Relaxed point defects in TiS3 (P21/m)

Each is one defect in a periodic cell, named by the atoms that it adds and removes. Nearby atoms may have rearranged, and its site needn't be the most stable one. Unless it was free, the lattice is the bulk crystal's, which may come from another functional.

One S vacancy (S35Ti12), loosely relaxed in r2SCAN+rVV10:
47
Lattice="3.8396 0 8.7502 9.9922 0 0.0164 0 10.2076 0" pbc="T T T"
S 1.674 2.545 1.546
S 6.65 2.55 1.54
S 6.647 9.347 1.534
S 1.671 9.355 1.543
S 4.631 2.556 1.569
S 9.646 2.557 1.566
S 6.644 5.947 1.551
S 1.682 5.951 1.554
S 4.626 5.955 1.569
S 9.656 5.956 1.568
S 4.628 9.352 1.573
S 9.643 9.355 1.569
Ti 5.658 0.849 3.044
Ti 10.65 0.849 3.057
Ti 5.651 4.245 3.06
Ti 10.656 4.249 3.069
Ti 5.653 7.657 3.061
Ti 10.655 7.658 3.069
S 8.148 0.849 3.901
S 8.152 4.282 3.907
S 8.151 7.622 3.911
S 3.155 0.849 3.951
S 3.153 4.241 3.952
S 3.154 7.664 3.952
S 5.651 5.954 4.835
S 10.651 5.956 4.844
S 5.672 2.532 4.853
S 10.631 2.531 4.861
S 5.673 9.379 4.852
S 10.631 9.381 4.861
Ti 3.156 2.546 5.736
Ti 8.146 2.575 5.666
Ti 3.155 5.956 5.72
Ti 8.146 5.958 5.706
Ti 8.148 9.347 5.67
Ti 3.156 9.365 5.736
S 4.171 0.849 7.229
S 8.181 0.851 7.217
S 12.121 0.855 7.244
S 7.142 4.227 7.207
S 9.155 4.228 7.194
S 4.163 4.255 7.222
S 12.136 4.26 7.245
S 4.165 7.651 7.221
S 7.144 7.69 7.209
S 9.157 7.676 7.197
S 12.138 7.657 7.246

One S vacancy (S35Ti12), loosely relaxed in HSE06:
47
Lattice="3.8396 0 8.7502 9.9922 0 0.0164 0 10.2076 0" pbc="T T T"
S 1.67 2.546 1.587
S 6.647 2.55 1.58
S 4.641 2.556 1.601
S 9.655 2.558 1.596
S 6.642 5.948 1.594
S 1.682 5.951 1.6
S 4.636 5.955 1.603
S 9.669 5.955 1.602
S 6.644 9.346 1.574
S 1.668 9.353 1.584
S 4.638 9.351 1.604
S 9.652 9.352 1.599
Ti 5.655 0.848 3.054
Ti 10.646 0.849 3.066
Ti 5.65 4.245 3.07
Ti 10.654 4.248 3.08
Ti 5.651 7.659 3.072
Ti 10.654 7.659 3.081
S 8.147 0.849 3.906
S 8.152 4.288 3.912
S 8.151 7.618 3.911
S 3.154 0.85 3.956
S 3.154 4.241 3.963
S 3.155 7.666 3.964
S 5.668 2.531 4.841
S 10.631 2.529 4.848
S 5.649 5.954 4.825
S 10.65 5.956 4.834
S 5.67 9.379 4.842
S 10.633 9.381 4.847
Ti 3.152 2.542 5.727
Ti 8.149 2.574 5.653
Ti 3.153 5.956 5.712
Ti 8.147 5.96 5.692
Ti 8.152 9.342 5.656
Ti 3.154 9.371 5.728
S 8.173 0.85 7.211
S 4.161 0.851 7.204
S 12.129 0.856 7.21
S 7.148 4.229 7.162
S 9.148 4.23 7.159
S 4.156 4.253 7.19
S 12.141 4.258 7.204
S 4.157 7.654 7.189
S 7.149 7.687 7.165
S 9.149 7.675 7.164
S 12.143 7.66 7.204
